Relaxed point defects in Ti5Al2CN2 (R3m)

Each is one defect in a periodic cell, named by the atoms that it adds and removes. Nearby atoms may have rearranged, and its site needn't be the most stable one. Unless it was free, the lattice is the bulk crystal's, which may come from another functional.

One N vacancy (Al18C9N17Ti45), relaxed in r2SCAN:
89
Lattice="-3.0116 3.4775 16.0205 -7.5291 -4.3469 16.0205 -1.5058 -0.8694 32.0409" pbc="T T T"
Ti -3.013 -1.739 6.915
Ti -1.507 0.869 6.913
N -1.506 -0.869 8.061
Al -3.017 -1.742 11.446
Al -1.505 0.876 11.446
Ti -4.486 -2.59 13.643
Ti -3.004 -0.006 13.672
N -4.521 -0.873 14.777
N -1.506 -0.869 14.767
N -3.01 1.744 14.776
Ti -3.026 -1.747 16.037
Ti -4.51 0.866 16.043
C -4.52 -2.61 17.3
C -3.011 0 17.311
Ti -6.023 -3.477 18.41
Ti -4.504 -0.87 18.437
Ti -1.504 -0.869 18.414
Ti -3.004 1.729 18.437
Al -7.524 -4.344 20.697
Al -6.025 -1.746 20.696
Al -3.004 -1.735 20.701
Al -4.514 0.868 20.698
Ti -6.024 -3.478 22.934
Ti -7.531 -0.869 22.935
Ti -4.519 -0.869 22.931
Ti -1.506 -0.87 22.939
Ti -3.013 1.738 22.933
N -7.53 -2.609 24.081
N -4.517 -2.608 24.078
N -6.023 0 24.08
N -3.013 0.001 24.081
Ti -7.528 -4.346 25.235
Ti -6.021 -1.738 25.232
Ti -3.012 -1.739 25.232
Ti -4.517 0.869 25.235
Al -6.024 -3.478 27.471
Al -7.535 -0.865 27.464
Al -4.518 -0.865 27.471
Al -1.496 -0.864 27.465
Al -3.005 1.736 27.466
Ti -7.539 -4.353 29.691
Ti -9.035 -1.777 29.664
Ti -6.043 -1.729 29.714
Ti -2.995 -1.729 29.715
Ti -4.519 0.879 29.692
N -7.53 -2.604 30.798
N -4.517 -2.608 30.778
N -6.028 -0.001 30.797
N -3.007 -0.001 30.797
Ti -9.034 -3.461 32.058
Ti -6.03 -3.481 32.064
Ti -7.482 -0.896 32.106
Ti -4.517 -0.861 32.064
Ti -1.551 -0.896 32.106
C -7.529 -4.347 33.33
C -9.035 -1.735 33.32
C -6.027 -1.737 33.334
C -3.008 -1.737 33.333
C -4.518 0.87 33.331
Ti -4.515 -2.607 34.438
Ti -7.536 -2.618 34.457
Ti -6.017 0.012 34.457
Ti -3.016 0.011 34.457
Al -9.036 -3.486 36.722
Al -6.027 -3.48 36.719
Al -7.536 -0.868 36.716
Al -4.517 -0.866 36.718
Ti -7.529 -2.61 38.955
Ti -6.024 -0.001 38.951
N -7.529 -4.347 40.104
N -9.036 -1.739 40.101
N -6.023 -1.739 40.101
N -4.518 0.868 40.102
Ti -9.036 -3.476 41.262
Ti -6.021 -3.476 41.262
Ti -7.528 -0.868 41.252
Ti -4.517 -0.869 41.256
Al -7.529 -2.616 43.484
Al -6.02 -0.002 43.492
Ti -9.069 -3.459 45.685
Ti -7.531 -0.891 45.735
N -9.032 -1.742 46.818
Ti -10.526 -2.616 48.079
Ti -7.529 -2.554 48.126
C -9.031 -3.479 49.34
C -7.529 -0.873 49.354
Ti -9.047 -1.74 50.478
Al -10.548 -2.604 52.743
Ti -10.539 -2.61 57.283
